Relaxed surfaces of BaCa2Sb2 (P-3m1)

Miller indices refer to the conventional cell with roughly a = 5.2 Å, c = 8.5 Å. A slab's termination, or an adsorbate's site, needn't be the most stable one. Unless it was free, the lattice is the bulk crystal's, which may come from another functional.

A (10-11) slab (4 Ba, 8 Ca and 8 Sb atoms), relaxed in r2SCAN+rVV10:
20
Lattice="5.1674 0 0 2.5837 9.4503 0 0 0 30.0202" pbc="T T F"
Ca 2.584 2.003 8.061
Sb 5.167 0.453 8.734
Ba 5.167 7.268 9.156
Sb 2.584 4.803 9.408
Ca 5.167 3.301 10.335
Ca 2.584 9.313 11.821
Sb 5.167 7.769 12.69
Ba 2.584 5.208 13.031
Sb 5.167 2.667 13.396
Ca 2.584 1.144 14.253
Ca 5.167 7.161 15.767
Sb 2.584 5.638 16.625
Ba 5.167 3.097 16.99
Sb 2.584 0.536 17.33
Ca 2.584 8.442 18.199
Ca 2.584 5.004 19.686
Sb 5.167 3.502 20.612
Ba 2.584 1.037 20.864
Sb 2.584 7.852 21.286
Ca 5.167 6.302 21.96

A (0001) slab (2 Ba, 4 Ca and 4 Sb atoms), relaxed in r2SCAN+rVV10:
10
Lattice="5.1674 0 0 -2.5837 4.4751 0 0 0 30.1626" pbc="T T F"
Ca 2.584 1.492 7.964
Sb 0 2.983 8.792
Ba 0 0 10.919
Sb 2.584 1.492 13.005
Ca 0 2.983 13.937
Ca 2.584 1.492 16.226
Sb 0 2.983 17.157
Ba 0 0 19.244
Sb 2.584 1.492 21.371
Ca 0 2.983 22.199

A (10-12) slab (10 Ba, 20 Ca and 20 Sb atoms), relaxed in r2SCAN+rVV10:
50
Lattice="10.3347 0 0 0 12.2224 0 0 0 31.0378" pbc="T T F"
Ba 0.002 0.533 8.069
Ca 0.002 4.644 8.201
Ca 5.166 4.1 8.341
Sb 2.426 2.775 8.421
Sb 7.909 2.771 8.401
Sb 5.172 6.424 10.44
Sb 10.33 6.645 10.535
Ca 7.814 4.804 10.849
Ca 2.522 4.815 10.871
Ca 2.726 1.032 11.029
Ca 7.608 1.03 11.016
Ba 2.669 8.894 11.012
Ba 7.665 8.881 11.057
Sb 10.331 11.509 11.268
Sb 5.171 11.41 11.536
Sb 2.595 3.129 13.496
Sb 7.74 3.126 13.477
Ca 0.002 1.431 13.699
Ca 5.166 1.384 13.85
Ba 5.179 5.637 13.998
Ba 10.322 5.667 14.046
Ca 10.313 9.915 14.071
Ca 5.19 9.889 14.244
Sb 2.571 8.192 14.459
Sb 7.767 8.179 14.593
Sb 10.319 12.103 16.445
Sb 5.18 12.091 16.579
Ca 2.561 10.393 16.794
Ba 2.572 2.422 17.039
Ba 7.764 2.393 16.991
Ca 7.773 10.368 16.967
Ca 2.585 6.675 17.188
Ca 7.749 6.629 17.339
Sb 5.156 4.931 17.542
Sb 0.012 4.933 17.561
Sb 2.58 8.872 19.502
Sb 7.755 8.773 19.77
Ca 0.143 7.029 20.022
Ca 5.025 7.028 20.009
Ba 0.086 11.401 19.981
Ba 5.082 11.388 20.026
Ca 5.229 3.244 20.167
Ca 10.271 3.256 20.189
Sb 7.756 1.415 20.503
Sb 2.579 1.636 20.597
Sb 5.325 5.285 22.617
Sb 10.177 5.288 22.637
Ca 2.585 3.959 22.697
Ca 7.749 3.416 22.836
Ba 7.749 7.526 22.969

A (20-21) slab (12 Ba, 24 Ca and 24 Sb atoms), relaxed in r2SCAN+rVV10:
60
Lattice="10.3347 0 0 2.5837 17.2381 0 0 0 28.7649" pbc="T T F"
Ca 5.123 11.725 8.142
Ca 10.376 11.731 8.102
Ba 2.594 16.711 8.133
Sb 10.441 14.71 8.823
Sb 5.06 14.695 8.877
Sb 7.758 10.436 9.074
Sb 2.573 10.313 9.172
Ca 7.764 13.678 9.902
Ba 5.178 7.962 10.105
Ba 10.318 7.984 10.139
Ca 2.565 13.387 10.163
Ca 7.651 2.64 10.282
Ca 2.677 2.66 10.256
Sb 7.742 5.64 10.958
Sb 2.587 5.659 10.952
Sb 10.344 1.302 11.115
Sb 5.151 1.317 11.382
Ca 10.34 4.416 12.148
Ca 7.764 10.616 12.192
Ba 5.202 16.034 12.199
Ba 10.299 16.04 12.178
Ca 5.158 4.434 12.263
Ca 2.569 10.514 12.324
Sb 7.771 13.683 13.112
Sb 2.556 13.643 13.25
Sb 5.2 9.245 13.391
Sb 10.3 9.288 13.488
Ca 5.191 12.352 14.288
Ca 10.366 1.375 14.359
Ba 2.573 6.865 14.391
Ba 7.762 6.888 14.374
Ca 10.304 12.378 14.406
Ca 5.144 1.4 14.477
Sb 10.369 4.465 15.277
Sb 5.135 4.508 15.374
Sb 7.779 0.11 15.515
Sb 2.564 0.069 15.653
Ca 7.765 3.239 16.441
Ca 5.177 9.319 16.501
Ca 2.571 3.136 16.573
Ca 10.33 9.337 16.617
Ba 2.619 14.951 16.587
Ba 7.716 14.957 16.566
Sb 5.184 12.436 17.382
Sb 10.326 12.451 17.65
Sb 2.593 8.113 17.807
Sb 7.748 8.094 17.813
Ca 2.684 11.113 18.483
Ca 7.657 11.093 18.509
Ca 7.77 0.366 18.602
Ba 10.351 5.768 18.626
Ba 5.156 5.791 18.66
Ca 2.571 0.075 18.863
Sb 7.762 3.44 19.593
Sb 2.576 3.317 19.691
Sb 2.477 16.281 19.942
Sb 7.859 16.296 19.888
Ca 5.212 2.027 20.623
Ba 10.324 14.28 20.632
Ca 10.293 2.022 20.663
